Relaxed structures: β-Al0.5In0.5GaO3/β-AlIn0.5Ga0.5O3 on β-Al0.25In0.25Ga1.5O3(−201)

Each layer is strained to the substrate's lattice, and an alloy is one ordered cell. In a superlattice, the layers' middles were held while the interfaces relaxed.

Bulk beta-AlIn0.5Ga0.5O3, strained in its (-201) plane (AlIn0.5Ga0.5O3), relaxed in r2SCAN:
{"group": "P2/m", "cell": {"a": 5.844, "b": 3.07, "c": 12.36, "beta": 103.32}, "sites": [["Al", "2m", 0.29, 0, 0.5839], ["Al", "2n", 0.2051, 0.5, 0.3572], ["Ga", "2n", 0.2981, 0.5, 0.0976], ["In", "2m", 0.1696, 0, 0.833], ["O", "2m", 0.046, 0, 0.6529], ["O", "2m", 0.2424, 0, 0.0127], ["O", "2m", 0.4004, 0, 0.3552], ["O", "2n", 0.0985, 0.5, 0.1938], ["O", "2n", 0.2495, 0.5, 0.5097], ["O", "2n", 0.4023, 0.5, 0.824]]}

A superlattice of the two layers (18 Al, 18 Ga, 12 In and 72 O atoms), relaxed in r2SCAN:
120
Lattice="14.9272 0 0 0 3.07 0 5.9054 0 28.4829" pbc="T T T"
In 5.013 0 0.027
In 9.922 0 0.004
Al 2.187 1.535 0.017
O 13.352 0 0.891
O 11.064 1.535 1.006
O 3.128 0 1.085
O 5.726 1.535 1.231
O 0.847 1.535 1.266
O 8.251 0 1.368
Ga 14.95 0 1.841
Ga 7.387 1.535 1.927
Ga 3.454 0 2.948
Ga 11.04 1.535 2.854
O 10.179 0 3.417
O 2.633 1.535 3.536
O 12.696 1.535 3.555
O 15.262 0 3.705
O 7.377 1.535 3.773
O 5.073 0 3.864
In 8.518 0 4.792
In 13.376 0 4.781
Al 1.264 1.535 4.75
Al 5.7 1.535 4.818
O 1.889 0 5.705
O 14.518 1.535 5.797
O 6.629 0 5.87
O 4.331 1.535 6.037
O 9.208 1.535 6.01
O 11.722 0 6.151
Ga 3.505 0 6.621
Ga 10.863 1.535 6.714
Ga 14.513 1.535 7.642
Ga 6.944 0 7.735
O 13.654 0 8.205
O 6.118 1.535 8.319
O 16.168 1.535 8.346
O 3.82 0 8.486
O 10.858 1.535 8.559
O 8.56 0 8.651
Al 4.749 1.535 9.538
In 12 0 9.575
In 16.858 0 9.564
Al 9.185 1.535 9.605
O 5.376 0 10.492
O 3.072 1.535 10.583
O 10.114 0 10.651
O 7.816 1.535 10.82
O 12.68 1.535 10.801
O 15.197 0 10.939
Ga 6.995 0 11.408
Ga 14.336 1.535 11.502
Ga 3.062 1.535 12.429
Ga 10.426 0 12.515
O 17.125 0 12.988
O 4.723 1.535 13.125
O 9.602 1.535 13.09
O 7.321 0 13.271
O 14.312 1.535 13.35
O 12.025 0 13.465
In 5.436 0 14.329
Al 8.263 1.535 14.339
In 15.454 0 14.352
Al 12.644 1.535 14.419
O 8.929 0 15.278
O 6.579 1.535 15.355
O 13.58 0 15.486
O 16.163 1.535 15.548
O 11.241 1.535 15.616
O 3.763 0 15.685
Al 10.503 0 16.131
Ga 17.823 1.535 16.227
Ga 6.519 1.535 17.199
Al 13.862 0 17.287
O 5.648 0 17.736
O 13.123 1.535 17.791
O 10.797 0 17.931
O 8.183 1.535 17.873
O 17.75 1.535 18.073
O 15.418 0 18.172
In 8.926 0 19.046
Al 11.746 1.535 19.021
In 3.966 0 19.082
Al 16.076 1.535 19.112
O 12.406 0 19.96
O 10.069 1.535 20.058
O 17.024 0 20.196
O 4.7 1.535 20.263
O 14.7 1.535 20.336
O 7.237 0 20.398
Al 13.966 0 20.844
Ga 6.364 1.535 20.934
Ga 9.99 1.535 21.905
Al 17.316 0 21.995
O 9.118 0 22.441
O 16.582 1.535 22.503
O 14.258 0 22.643
O 11.655 1.535 22.576
O 6.285 1.535 22.781
O 18.876 0 22.879
Al 15.206 1.535 23.727
In 7.428 0 23.793
In 12.389 0 23.757
Al 19.535 1.535 23.818
O 15.864 0 24.667
O 13.532 1.535 24.766
O 5.557 0 24.908
O 8.172 1.535 24.966
O 18.159 1.535 25.048
O 10.706 0 25.103
Al 17.42 0 25.552
Ga 9.835 1.535 25.64
Ga 13.459 1.535 26.611
Al 5.852 0 26.708
O 12.592 0 27.154
O 20.041 1.535 27.223
O 15.119 1.535 27.291
O 17.702 0 27.353
O 9.776 1.535 27.484
O 7.426 0 27.561
Al 18.637 1.535 28.42
